Relaxed surfaces of Ir5Al2Zn2AsNa (I4/mmm)

Miller indices refer to the conventional cell with roughly a = 4.2 Å, c = 38.1 Å. A slab's termination, or an adsorbate's site, needn't be the most stable one. Unless it was free, the lattice is the bulk crystal's, which may come from another functional.

A (001) slab (4 Al, 2 As, 10 Ir, 2 Na and 4 Zn atoms), relaxed in r2SCAN:
22
Lattice="4.1776 0 0 0 4.1776 0 0 0 31.5738" pbc="T T F"
Na 0 0 7.454
As 2.089 2.089 8.255
Ir 2.089 0 9.635
Ir 0 2.089 9.635
Zn 0 0 11.143
Zn 2.089 2.089 11.257
Ir 2.089 0 12.813
Ir 0 2.089 12.813
Al 0 0 14.237
Al 2.089 2.089 14.251
Ir 2.089 0 15.787
Ir 0 2.089 15.787
Al 0 0 17.337
Al 2.089 2.089 17.322
Ir 2.089 0 18.76
Ir 0 2.089 18.76
Zn 2.089 2.089 20.317
Zn 0 0 20.43
Ir 2.089 0 21.938
Ir 0 2.089 21.938
As 2.089 2.089 23.319
Na 0 0 24.12

A (100) slab (20 Al, 10 As, 50 Ir, 10 Na and 20 Zn atoms), relaxed in r2SCAN:
110
Lattice="4.1776 0 0 0 37.9933 0 0 0 23.1752" pbc="T T F"
Na 0 11.365 6.715
Na 0 26.628 6.715
Zn 0 4.183 6.828
Zn 0 33.81 6.828
As 0 6.765 7.128
As 0 31.228 7.128
Al 0 1.488 7.229
Zn 0 14.518 7.189
Zn 0 23.475 7.189
Al 0 36.505 7.229
Al 0 17.477 7.285
Al 0 20.516 7.285
Ir 2.089 18.997 7.432
Ir 2.089 0 7.452
Ir 2.089 2.917 7.46
Ir 2.089 5.678 7.481
Ir 2.089 16.02 7.457
Ir 2.089 21.973 7.457
Ir 2.089 32.315 7.481
Ir 2.089 35.076 7.46
Ir 2.089 13.205 7.641
Ir 2.089 24.788 7.641
Na 2.089 8.282 9.29
Na 2.089 29.711 9.29
As 2.089 11.48 9.446
Al 2.089 17.508 9.441
Al 2.089 20.485 9.441
As 2.089 26.514 9.446
Ir 0 0 9.503
Al 2.089 1.496 9.465
Ir 0 2.907 9.475
Ir 0 6.049 9.494
Ir 0 12.873 9.454
Ir 0 16.1 9.514
Ir 0 18.997 9.503
Ir 0 21.893 9.514
Ir 0 25.12 9.454
Ir 0 31.945 9.494
Ir 0 35.086 9.475
Al 2.089 36.497 9.465
Zn 2.089 4.513 9.619
Zn 2.089 33.48 9.619
Zn 2.089 14.552 9.671
Zn 2.089 23.442 9.671
Ir 2.089 0 11.588
Al 0 1.509 11.588
Ir 2.089 2.892 11.588
Zn 0 4.449 11.588
Ir 2.089 6.128 11.588
As 0 7.424 11.588
Na 0 10.613 11.588
Ir 2.089 12.764 11.588
Zn 0 14.336 11.588
Ir 2.089 16.136 11.588
Al 0 17.499 11.588
Ir 2.089 18.997 11.588
Al 0 20.494 11.588
Ir 2.089 21.858 11.588
Zn 0 23.658 11.588
Ir 2.089 25.229 11.588
Na 0 27.38 11.588
As 0 30.569 11.588
Ir 2.089 31.865 11.588
Zn 0 33.544 11.588
Ir 2.089 35.102 11.588
Al 0 36.485 11.588
Zn 2.089 14.552 13.505
Zn 2.089 23.442 13.505
Zn 2.089 4.513 13.557
Zn 2.089 33.48 13.557
Ir 0 0 13.672
Al 2.089 1.496 13.71
Ir 0 2.907 13.7
Ir 0 6.049 13.681
As 2.089 11.48 13.73
Ir 0 12.873 13.721
Ir 0 16.1 13.661
Al 2.089 17.508 13.734
Ir 0 18.997 13.672
Al 2.089 20.485 13.734
Ir 0 21.893 13.661
Ir 0 25.12 13.721
As 2.089 26.514 13.73
Ir 0 31.945 13.681
Ir 0 35.086 13.7
Al 2.089 36.497 13.71
Na 2.089 8.282 13.886
Na 2.089 29.711 13.886
Ir 2.089 13.205 15.534
Ir 2.089 24.788 15.534
Ir 2.089 0 15.723
Ir 2.089 2.917 15.715
Ir 2.089 5.678 15.695
Ir 2.089 16.02 15.718
Ir 2.089 18.997 15.744
Ir 2.089 21.973 15.718
Ir 2.089 32.315 15.695
Ir 2.089 35.076 15.715
Al 0 1.488 15.946
Al 0 17.477 15.89
Al 0 20.516 15.89
Al 0 36.505 15.946
As 0 6.765 16.047
Zn 0 14.518 15.986
Zn 0 23.475 15.986
As 0 31.228 16.047
Zn 0 4.183 16.347
Zn 0 33.81 16.347
Na 0 11.365 16.46
Na 0 26.628 16.46

A (116) slab (16 Al, 8 As, 40 Ir, 8 Na and 16 Zn atoms), relaxed in r2SCAN:
88
Lattice="5.908 0 0 0 20.9621 0 0 0 25.3652" pbc="T T F"
Na 2.954 1.101 6.693
Ir 1.556 11.502 7.55
Ir 4.352 11.502 7.55
Zn 0 9.511 7.79
As 0 1.506 7.916
Zn 2.954 9.332 7.883
Al 0 16.014 8.074
Al 2.954 15.995 8.065
Ir 1.47 14.101 8.601
Ir 4.439 14.101 8.601
Na 0 4.672 8.861
Ir 1.347 7.596 8.896
Ir 4.561 7.596 8.896
Ir 1.502 0.024 8.952
Ir 4.406 0.024 8.952
Zn 2.954 18.851 9.083
As 2.954 5.78 9.282
Al 0 12.121 9.342
Zn 0 18.965 9.267
Al 2.954 12.136 9.42
Ir 1.481 16.877 9.863
Ir 4.427 16.877 9.863
Ir 1.47 10.17 10.073
Ir 4.438 10.17 10.073
Al 0 14.843 10.548
Al 2.954 14.844 10.537
As 2.954 0.543 10.805
Zn 2.954 8.183 10.848
Zn 0 8.105 10.932
Na 0 1.385 11.041
Ir 1.48 6.032 11.319
Ir 4.428 6.032 11.319
Ir 1.469 12.836 11.351
Ir 4.439 12.836 11.351
Ir 1.46 19.591 11.388
Ir 4.448 19.591 11.388
Na 2.954 3.452 11.548
Al 0 10.827 12.01
Al 2.954 10.849 12.009
Zn 0 17.52 11.955
Zn 2.954 17.641 12.026
As 0 4.205 12.08
Ir 1.493 15.48 12.514
Ir 4.415 15.48 12.514
Ir 1.493 8.96 12.852
Ir 4.415 8.96 12.852
Zn 2.954 6.799 13.339
As 0 20.235 13.285
Zn 0 6.921 13.41
Al 0 13.613 13.355
Al 2.954 13.591 13.356
Na 2.954 0.027 13.817
Ir 1.46 4.849 13.977
Ir 4.448 4.849 13.977
Ir 1.469 11.604 14.014
Ir 4.439 11.604 14.014
Ir 1.48 18.408 14.046
Ir 4.428 18.408 14.046
Na 0 2.093 14.324
Zn 0 16.335 14.433
Zn 2.954 16.257 14.517
As 2.954 2.935 14.56
Al 0 9.597 14.817
Al 2.954 9.597 14.829
Ir 1.47 14.271 15.292
Ir 4.438 14.271 15.292
Ir 1.481 7.563 15.502
Ir 4.427 7.563 15.502
Al 2.954 12.304 15.945
Al 0 12.319 16.023
Zn 0 5.475 16.098
As 2.954 18.661 16.083
Zn 2.954 5.589 16.282
Ir 1.502 3.454 16.414
Ir 4.406 3.454 16.414
Ir 1.347 16.845 16.469
Ir 4.561 16.845 16.469
Na 0 19.768 16.504
Ir 1.47 10.339 16.764
Ir 4.439 10.339 16.764
Al 0 8.426 17.291
Al 2.954 8.446 17.3
As 0 1.972 17.45
Zn 2.954 15.109 17.483
Zn 0 14.929 17.575
Ir 1.556 12.938 17.815
Ir 4.352 12.938 17.815
Na 2.954 2.377 18.673

A (101) slab (12 Al, 6 As, 30 Ir, 6 Na and 12 Zn atoms), relaxed in r2SCAN with the first 24 atoms held:
66
Lattice="4.1776 0 0 -2.0888 19.1112 0 0 0 26.9396" pbc="T T F"
Na 2.089 7.642 11.224
As 2.089 10.717 11.563
Ir 0 12.079 11.712
Zn 2.089 13.693 11.89
Ir 0 15.242 12.06
Al 2.089 16.67 12.217
Ir 0 18.198 12.385
Al 0 0.615 12.553
Ir 2.089 2.042 12.71
Zn 0 3.592 12.881
Ir 2.089 5.206 13.058
As 0 6.568 13.208
Na 0 9.643 13.546
Ir 2.089 11.851 13.789
Zn 0 13.349 13.953
Ir 2.089 15.014 14.136
Al 0 16.427 14.292
Ir 2.089 17.97 14.461
Al 2.089 0.401 14.631
Ir 0 1.814 14.786
Zn 2.089 3.479 14.97
Ir 0 4.977 15.134
Na 2.089 7.185 15.377
As 2.089 10.26 15.715
Zn 2.089 14.651 7.138
As 2.089 12.066 7.181
Ir 0 13.081 7.656
Al 2.089 17.234 7.917
Ir 0 15.804 7.958
Zn 0 3.817 8.15
Al 0 1.082 8.245
Ir 0 18.686 8.304
Ir 2.089 2.476 8.615
As 0 6.373 8.726
Ir 2.089 5.26 8.949
Na 0 10.32 9.087
Ir 2.089 12.397 9.635
Zn 0 13.907 9.928
Ir 2.089 15.523 9.965
Al 0 16.932 10.138
Ir 2.089 18.437 10.337
Al 2.089 0.843 10.468
Ir 0 2.246 10.622
Zn 2.089 3.838 10.917
Ir 0 5.388 10.986
Ir 0 11.651 15.903
Zn 2.089 13.314 15.958
Ir 0 14.833 16.212
Al 2.089 16.227 16.406
Ir 0 17.736 16.506
Al 0 0.115 16.736
Ir 2.089 1.521 16.854
Zn 0 3.048 16.919
Ir 2.089 4.676 17.263
As 0 6.044 17.419
Ir 2.089 11.662 17.754
Na 0 9.404 17.964
Zn 0 12.971 18.317
Ir 2.089 14.547 18.253
Al 0 15.973 18.556
Ir 2.089 17.497 18.57
Ir 0 1.324 18.91
Al 0 18.985 18.89
Ir 0 4.177 19.06
Zn 2.089 2.798 19.361
Na 2.089 5.806 20.201

A (103) slab (12 Al, 6 As, 30 Ir, 6 Na and 12 Zn atoms), relaxed in r2SCAN with the first 36 atoms held:
66
Lattice="4.1776 0 0 -2.0888 20.0035 0 0 0 29.7202" pbc="T T F"
Ir 2.089 1.92 11.696
Ir 0 8.923 11.807
Ir 2.089 15.423 11.751
As 0 3.221 12.125
Al 0 16.896 12.237
Zn 2.089 10.465 12.315
Ir 2.089 18.247 12.683
Ir 0 11.945 12.804
Na 0 6.159 13.094
Zn 0 19.837 13.207
Al 2.089 13.309 13.253
Ir 0 1.265 13.68
Ir 0 14.769 13.735
Ir 2.089 8.268 13.79
Al 2.089 16.228 14.216
Zn 0 9.7 14.262
Na 2.089 3.375 14.376
Ir 0 17.592 14.666
Ir 2.089 11.291 14.787
Al 0 12.641 15.233
Zn 2.089 19.073 15.155
As 2.089 6.313 15.345
Ir 2.089 0.611 15.663
Ir 2.089 14.114 15.719
Ir 0 7.614 15.774
As 0 1.912 16.093
Al 0 15.588 16.205
Zn 2.089 9.156 16.283
Ir 2.089 16.938 16.65
Ir 0 10.636 16.771
Na 0 4.85 17.062
Al 2.089 12 17.221
Zn 0 18.529 17.175
Ir 2.089 19.96 17.647
Ir 0 13.46 17.702
Ir 2.089 6.96 17.758
As 2.089 9.916 7.332
Zn 2.089 12.44 7.849
Ir 0 10.791 8.03
Ir 0 13.385 8.903
Na 0 7.792 8.957
Al 2.089 14.78 9.159
Ir 2.089 9.743 9.807
Ir 0 16.127 9.84
Al 2.089 17.612 10.143
Zn 0 11.108 10.434
Ir 2.089 12.656 10.806
Ir 0 18.932 10.78
Zn 0 0.425 10.998
As 2.089 7.74 11.305
Al 0 14.008 11.272
Al 2.089 14.86 18.209
Zn 0 8.301 18.379
Na 2.089 1.923 18.497
Ir 0 16.21 18.616
Ir 2.089 9.94 18.71
Zn 2.089 17.662 18.997
Al 0 11.27 19.286
Ir 2.089 12.754 19.624
Ir 0 19.13 19.682
As 0 0.387 20.124
Al 0 14.152 20.269
Ir 2.089 15.544 20.595
Zn 0 16.848 21.393
Ir 2.089 18.25 21.351
Na 0 19.724 22.714

A (102) slab (20 Al, 10 As, 50 Ir, 10 Na and 20 Zn atoms), relaxed in r2SCAN with the first 57 atoms held:
110
Lattice="4.1776 0 0 0 38.9012 0 0 0 28.4359" pbc="T T F"
Ir 0 0.661 11.705
Ir 0 20.111 11.705
Ir 2.089 10.747 11.784
Ir 2.089 30.197 11.784
Zn 2.089 21.634 12.04
Zn 2.089 2.297 12.065
Zn 0 12.219 12.108
Zn 0 31.783 12.133
Ir 0 3.769 12.389
Ir 0 23.22 12.389
Ir 2.089 13.855 12.468
Ir 2.089 33.305 12.468
As 2.089 24.558 12.683
Al 0 15.244 12.773
Al 0 34.708 12.776
Na 2.089 5.938 12.866
Ir 2.089 16.759 13.107
Ir 2.089 36.209 13.107
Na 2.089 27.579 13.347
Al 0 18.274 13.44
Al 0 37.711 13.437
As 2.089 8.96 13.53
Ir 2.089 0.212 13.745
Ir 2.089 19.663 13.745
Ir 0 10.298 13.824
Ir 0 29.749 13.824
Zn 0 1.734 14.08
Zn 0 21.299 14.105
Zn 2.089 31.221 14.148
Zn 2.089 11.884 14.173
Ir 2.089 3.32 14.429
Ir 2.089 22.771 14.429
Ir 0 13.406 14.508
Ir 0 32.857 14.508
As 0 4.659 14.723
Al 2.089 14.809 14.817
Al 2.089 34.245 14.813
Na 0 24.94 14.906
Ir 0 16.31 15.147
Ir 0 35.761 15.147
Na 0 7.68 15.387
Al 2.089 17.811 15.477
Al 2.089 37.276 15.48
As 0 27.962 15.57
Ir 0 19.214 15.785
Ir 0 38.665 15.785
Ir 2.089 9.849 15.865
Ir 2.089 29.3 15.865
Zn 2.089 1.399 16.145
Zn 2.089 20.736 16.12
Zn 0 11.322 16.188
Zn 0 30.886 16.213
Ir 0 2.872 16.469
Ir 2.089 12.958 16.548
Ir 0 22.322 16.469
Ir 2.089 32.408 16.548
As 2.089 23.661 16.763
As 0 30.714 7.23
Zn 0 33.275 7.51
Ir 2.089 31.653 7.834
Ir 2.089 34.331 8.45
Al 0 35.755 8.567
Na 2.089 28.783 9.059
Ir 2.089 37.159 9.104
Al 0 38.667 9.22
As 2.089 10.648 9.286
Zn 0 2.521 9.426
Zn 2.089 13.25 9.555
Ir 2.089 1.123 9.72
Ir 0 30.812 9.712
Ir 0 11.631 9.805
Zn 2.089 32.233 10.192
Ir 2.089 3.92 10.294
As 0 5.039 10.256
Ir 0 33.821 10.416
Ir 0 14.331 10.491
Al 2.089 15.766 10.616
Al 2.089 35.209 10.738
Na 0 8.738 11.009
Ir 0 17.205 11.131
Ir 0 36.681 11.098
Al 2.089 18.722 11.269
As 0 28.979 11.412
Al 2.089 38.188 11.387
Al 0 33.783 16.893
Al 0 14.348 16.952
Na 2.089 4.917 17.118
Ir 2.089 15.873 17.128
Ir 2.089 35.287 17.149
Al 0 36.745 17.539
Al 0 17.33 17.598
Na 2.089 26.821 17.666
Ir 2.089 18.782 17.802
Ir 0 29.053 17.774
Ir 2.089 38.129 17.812
Zn 0 0.721 18.044
Ir 2.089 21.681 18.295
Zn 0 20.253 18.393
Zn 2.089 30.324 18.432
Ir 2.089 2.254 18.576
Ir 0 31.92 18.57
As 0 3.559 18.884
Al 2.089 33.309 18.996
Ir 0 34.819 19.174
Na 0 23.247 19.497
Al 2.089 36.256 19.66
Ir 0 37.681 19.841
Ir 0 1.555 20.323
Zn 2.089 0.163 20.495
Na 2.089 3.156 21.536

A (118) slab (20 Al, 10 As, 50 Ir, 10 Na and 20 Zn atoms), relaxed in r2SCAN with the first 42 atoms held:
110
Lattice="5.908 0 0 2.954 22.3717 0 0 0 27.9943" pbc="T T F"
As 5.908 17.841 11.701
Al 2.954 7.012 11.924
Al 5.908 7.025 11.931
Ir 4.431 15.897 12.232
Ir 7.385 15.897 12.232
Na 2.954 18.563 12.151
Ir 1.477 5.025 12.427
Ir 4.431 5.025 12.427
Zn 2.954 13.738 12.628
Zn 5.908 13.837 12.69
Zn 5.908 2.822 12.796
Zn 2.954 2.921 12.858
Ir 4.431 11.634 13.059
Ir 7.385 11.634 13.059
Ir 1.477 0.762 13.254
Ir 4.431 0.762 13.254
Na 5.908 20.468 13.335
Al 2.954 9.647 13.562
Al 5.908 9.635 13.555
As 2.954 21.19 13.785
Ir 1.477 7.55 13.997
Ir 4.431 7.55 13.997
As 2.954 16.281 14.21
Al 2.954 5.464 14.44
Al 5.908 5.452 14.432
Ir 4.431 14.337 14.74
Ir 7.385 14.337 14.74
Na 5.908 17.003 14.659
Ir 1.477 3.465 14.935
Ir 4.431 3.465 14.935
Zn 5.908 12.178 15.137
Zn 2.954 12.277 15.198
Zn 2.954 1.262 15.305
Zn 5.908 1.361 15.366
Ir 1.477 10.074 15.568
Ir 4.431 10.074 15.568
Na 2.954 18.908 15.844
Ir 4.431 21.574 15.763
Ir 7.385 21.574 15.763
Al 2.954 8.075 16.063
Al 5.908 8.087 16.071
As 5.908 19.63 16.293
Zn 5.908 6.068 7.619
Zn 2.954 6.217 7.574
Ir 1.406 8.248 7.581
Ir 4.502 8.248 7.581
Na 2.954 1.554 8.162
Ir 1.563 4.199 8.404
Ir 4.345 4.199 8.404
Al 2.954 12.615 8.635
Al 5.908 12.595 8.625
As 5.908 2.319 8.671
Ir 1.483 10.667 8.978
Ir 4.425 10.667 8.978
As 2.954 19.062 9.039
Na 5.908 19.949 9.292
Al 2.954 8.612 9.446
Al 5.908 8.613 9.518
Ir 1.486 6.59 9.923
Ir 4.422 6.59 9.923
Zn 5.908 15.31 9.855
Ir 4.438 17.435 9.875
Ir 7.378 17.435 9.875
Zn 2.954 15.405 10.077
Zn 2.954 4.366 10.447
Zn 5.908 4.493 10.414
Ir 4.433 13.293 10.497
Ir 7.383 13.293 10.497
Ir 1.468 2.267 10.73
Ir 4.44 2.267 10.73
Na 2.954 21.972 10.7
Al 2.954 11.209 11.008
Al 5.908 11.218 11.014
As 2.954 0.351 11.239
Ir 1.484 9.107 11.526
Ir 4.424 9.107 11.526
Ir 1.47 5.992 16.469
Ir 4.438 5.992 16.469
As 5.908 14.748 16.755
Al 2.954 3.881 16.981
Al 5.908 3.89 16.986
Ir 4.422 12.832 17.265
Ir 7.394 12.832 17.265
Na 2.954 15.499 17.294
Ir 1.479 1.806 17.497
Ir 4.429 1.806 17.497
Zn 5.908 10.733 17.547
Zn 2.954 10.606 17.581
Zn 2.954 22.066 17.917
Ir 1.468 8.509 18.071
Ir 4.44 8.509 18.071
Ir 4.438 20.035 18.119
Ir 7.378 20.035 18.119
Zn 5.908 22.16 18.139
Al 2.954 6.486 18.476
Al 5.908 6.487 18.548
Na 5.908 17.522 18.702
Ir 1.471 4.432 19.016
Ir 4.437 4.432 19.016
As 2.954 18.408 18.955
As 2.954 12.78 19.323
Al 2.954 2.505 19.369
Al 5.908 2.484 19.359
Ir 4.517 10.9 19.59
Ir 7.299 10.9 19.59
Na 5.908 13.545 19.832
Ir 1.548 6.851 20.413
Ir 4.36 6.851 20.413
Zn 5.908 8.882 20.42
Zn 2.954 9.031 20.376

A (118) slab (20 Al, 10 As, 50 Ir, 10 Na and 20 Zn atoms), relaxed in r2SCAN:
110
Lattice="5.908 0 0 2.954 22.3717 0 0 0 27.3619" pbc="T T F"
Na 2.961 8.432 6.206
Ir 4.415 0.802 7.606
As 5.928 8.972 7.566
Al 5.968 21.147 7.833
Al 2.907 21.215 7.825
Ir 4.391 19.267 8.321
Zn 2.998 5.281 8.376
Zn 5.877 17.151 8.429
Ir 7.434 19.171 8.36
Ir 1.488 7.372 8.455
Ir 4.429 7.414 8.469
Zn 2.987 17.002 8.5
Zn 5.885 5.339 8.657
Na 5.906 12.262 8.947
Ir 4.405 3.263 9.055
Ir 1.526 3.385 9.207
Ir 4.543 15.121 9.334
Ir 7.275 15.152 9.326
Al 5.989 1.362 9.408
Al 2.888 1.325 9.454
As 2.946 13.274 9.496
Ir 4.425 21.659 9.897
Ir 7.385 21.629 9.963
As 2.938 7.864 10.321
Al 5.906 19.54 10.317
Al 2.959 19.531 10.354
Na 5.914 8.711 10.667
Ir 4.44 17.526 10.812
Ir 7.378 17.523 10.821
Ir 1.424 5.999 10.87
Ir 4.474 6.006 10.856
Zn 5.868 3.819 11.139
Zn 2.979 3.962 11.245
Zn 2.953 15.456 11.342
Zn 5.909 15.354 11.403
Ir 4.428 1.719 11.533
Na 2.953 10.65 11.482
Ir 4.422 13.244 11.547
Ir 7.391 13.243 11.542
Ir 1.473 1.732 11.557
Al 2.959 22.108 11.953
Al 5.899 22.098 11.96
As 5.904 11.354 12.104
Ir 4.434 20.02 12.416
Ir 7.382 20.025 12.415
As 5.902 6.374 12.816
Al 2.952 17.975 12.833
Al 5.911 17.962 12.833
Na 2.953 7.047 13.215
Ir 1.441 4.403 13.312
Ir 4.463 4.406 13.32
Ir 4.419 15.999 13.405
Ir 7.396 15.994 13.405
Zn 2.958 2.269 13.642
Zn 2.949 13.79 13.628
Zn 5.903 2.341 13.733
Zn 5.913 13.861 13.719
Ir 1.465 0.131 13.957
Ir 4.441 0.136 13.957
Ir 7.417 11.725 14.042
Na 5.907 9.084 14.147
Ir 4.395 11.728 14.05
As 2.948 9.756 14.546
Al 2.952 20.528 14.528
Al 5.911 20.54 14.528
Ir 4.434 18.482 14.946
Ir 7.382 18.477 14.946
As 2.95 4.777 15.258
Al 2.959 16.394 15.408
Al 5.899 16.404 15.402
Ir 1.468 2.886 15.815
Ir 4.437 2.887 15.82
Ir 4.427 14.399 15.804
Ir 7.382 14.412 15.829
Na 5.907 5.48 15.88
Zn 5.908 0.674 16.02
Zn 2.955 0.776 15.959
Zn 5.933 12.169 16.117
Zn 2.914 12.311 16.223
Ir 1.52 10.124 16.506
Ir 4.378 10.131 16.491
Ir 4.44 20.976 16.549
Ir 7.378 20.979 16.54
Na 2.96 7.42 16.695
As 5.892 8.267 17.041
Al 2.959 18.971 17.007
Al 5.906 18.962 17.044
Ir 7.385 16.873 17.399
Ir 4.425 16.843 17.465
As 5.9 2.856 17.865
Al 5.842 14.806 17.908
Ir 1.589 1.01 18.028
Ir 4.321 0.979 18.036
Al 3.036 14.768 17.954
Ir 4.48 12.745 18.155
Ir 7.359 12.868 18.307
Na 2.952 3.868 18.415
Zn 2.931 10.792 18.705
Ir 1.476 8.717 18.894
Ir 4.442 8.759 18.907
Zn 5.877 21.351 18.932
Zn 2.987 21.5 18.861
Zn 5.952 10.85 18.985
Ir 4.391 19.236 19.04
Ir 7.434 19.331 19.002
Al 2.907 17.287 19.536
Al 5.968 17.355 19.529
As 2.975 7.16 19.797
Ir 7.369 15.329 19.756
Na 5.916 7.711 21.161

A (114) slab (16 Al, 8 As, 40 Ir, 8 Na and 16 Zn atoms), relaxed in r2SCAN:
88
Lattice="5.908 0 0 2.954 19.8942 0 0 0 26.103" pbc="T T F"
Na 5.888 5.637 7.056
Zn 2.947 15.775 7.312
Zn 5.91 15.582 7.385
Ir 4.418 0.706 7.625
Al 2.885 18.716 8.28
Al 5.977 18.691 8.282
As 2.948 7.605 8.415
Ir 4.315 13.926 8.399
Ir 7.5 13.939 8.413
Ir 4.34 3.449 8.623
Ir 1.598 3.599 8.727
Na 2.955 11.069 8.682
As 5.914 12.182 9.026
Ir 4.43 16.877 9.067
Al 5.996 1.685 9.214
Ir 7.388 16.796 9.17
Al 2.893 1.577 9.312
Ir 1.448 6.244 9.546
Ir 4.479 6.26 9.535
Zn 5.882 14.881 10.199
Ir 4.414 19.559 10.185
Zn 2.971 14.797 10.298
Ir 7.388 19.54 10.262
Zn 5.869 4.32 10.499
Zn 3.001 4.514 10.628
Ir 4.432 12.736 10.981
Ir 7.389 12.746 10.989
Al 2.965 17.615 11.088
Al 5.894 17.646 11.083
Ir 1.469 2.382 11.286
Ir 4.434 2.359 11.268
As 5.912 7.184 11.267
Na 2.96 7.96 11.467
Na 5.914 10.139 11.46
As 2.948 10.947 11.877
Al 2.939 0.554 12.137
Al 5.918 0.554 12.128
Ir 4.444 15.837 12.108
Ir 7.369 15.83 12.1
Ir 1.444 5.495 12.432
Ir 4.475 5.513 12.456
Zn 5.905 13.737 12.866
Zn 2.963 13.828 12.93
Ir 7.383 18.581 13.038
Ir 4.429 18.575 13.065
Zn 2.963 3.434 13.173
Zn 5.905 3.525 13.237
Ir 4.475 11.75 13.647
Ir 7.352 11.767 13.671
Ir 1.461 1.432 14.003
Ir 4.444 1.426 13.995
Al 2.939 16.709 13.966
Al 5.918 16.708 13.975
As 2.948 6.315 14.226
Na 5.914 7.123 14.643
Na 2.96 9.302 14.636
As 5.912 10.078 14.836
Ir 4.434 14.904 14.835
Ir 7.377 14.88 14.817
Al 2.94 19.511 15.02
Al 5.919 19.542 15.015
Ir 1.481 4.516 15.114
Ir 4.432 4.527 15.122
Zn 3.001 12.749 15.475
Zn 5.869 12.942 15.604
Zn 2.971 2.465 15.805
Ir 4.434 17.617 15.841
Zn 5.882 2.381 15.904
Ir 7.368 17.597 15.918
Ir 4.479 11.003 16.568
Ir 7.356 11.019 16.557
Al 2.893 15.686 16.791
Ir 1.48 0.467 16.933
Al 5.996 15.578 16.889
Ir 4.43 0.385 17.036
As 5.914 5.08 17.077
Na 2.955 6.194 17.421
Ir 7.506 13.663 17.376
Ir 4.34 13.813 17.48
Ir 1.592 3.323 17.69
Ir 4.315 3.336 17.704
As 2.948 9.658 17.688
Al 5.839 18.44 17.823
Al 3.023 18.466 17.821
Ir 4.418 16.557 18.478
Zn 5.91 1.68 18.718
Zn 2.947 1.487 18.791
Na 5.888 11.625 19.047

A (114) slab (16 Al, 8 As, 40 Ir, 8 Na and 16 Zn atoms), relaxed in r2SCAN with the first 36 atoms held:
88
Lattice="5.908 0 0 2.954 19.8942 0 0 0 26.2323" pbc="T T F"
Zn 2.954 3.45 11.12
Zn 5.908 3.561 11.155
Zn 5.908 13.701 11.215
Zn 2.954 13.812 11.249
Ir 4.431 18.578 11.185
Ir 7.385 18.578 11.185
As 2.954 6.309 12.009
Ir 1.477 1.523 12.068
Ir 4.431 1.523 12.068
Al 2.954 16.672 12.139
Al 5.908 16.658 12.134
Ir 4.431 11.823 12.177
Ir 7.385 11.823 12.177
Na 5.908 7.122 12.262
Na 2.954 9.263 12.928
Ir 1.477 4.562 13.013
Ir 4.431 4.562 13.013
Ir 4.431 14.862 13.122
Ir 7.385 14.862 13.122
Al 2.954 19.607 13.052
Al 5.908 19.621 13.056
As 5.908 10.076 13.181
Zn 5.908 2.573 13.941
Zn 2.954 2.684 13.975
Zn 2.954 12.824 14.035
Ir 4.431 17.701 14.005
Ir 7.385 17.701 14.005
Zn 5.908 12.935 14.07
As 5.908 5.432 14.83
Ir 1.477 0.646 14.888
Ir 4.431 0.646 14.888
Ir 4.431 10.946 14.998
Ir 7.385 10.946 14.998
Al 2.954 15.781 14.955
Al 5.908 15.795 14.959
Na 2.954 6.244 15.083
Al 2.954 1.327 7.515
Al 5.908 1.303 7.525
Ir 4.365 16.714 7.615
Ir 7.451 16.714 7.615
Zn 5.908 14.735 8.135
Zn 2.954 14.616 8.197
Ir 4.439 19.43 8.342
Ir 7.377 19.43 8.342
Zn 5.908 4.347 8.394
Zn 2.954 4.403 8.407
Ir 1.477 2.443 9.168
Ir 4.431 2.443 9.168
Na 2.954 7.915 9.169
As 5.908 7.103 9.334
Al 5.908 17.562 9.315
Ir 4.491 12.953 9.38
Ir 7.326 12.953 9.38
Al 2.954 17.585 9.376
Na 5.908 10.275 9.929
Al 2.954 0.572 10.186
Al 5.908 0.582 10.187
Ir 1.502 5.452 10.185
Ir 4.406 5.452 10.185
As 2.954 11.194 10.195
Ir 4.438 15.731 10.29
Ir 7.378 15.731 10.29
Na 5.908 8.312 15.691
As 2.954 9.122 15.838
Ir 1.499 3.748 15.851
Ir 4.409 3.748 15.851
Al 2.954 18.702 15.923
Al 5.908 18.706 15.923
Ir 4.433 13.906 16.013
Ir 7.383 13.906 16.013
Zn 5.908 1.728 16.6
Zn 2.954 1.679 16.75
Ir 4.434 16.841 16.813
Ir 7.382 16.841 16.813
Zn 5.908 11.918 16.962
Zn 2.954 12.092 17.111
Ir 1.54 9.97 17.588
Ir 4.368 9.97 17.588
Al 5.908 15.045 17.646
Al 2.954 15.059 17.64
Ir 4.424 19.706 17.608
Ir 7.392 19.706 17.608
As 2.954 4.435 17.855
Na 5.908 5.46 18.041
Ir 1.321 2.709 18.389
Ir 4.587 2.709 18.389
As 5.908 8.647 18.783
Na 2.954 7.77 19.096
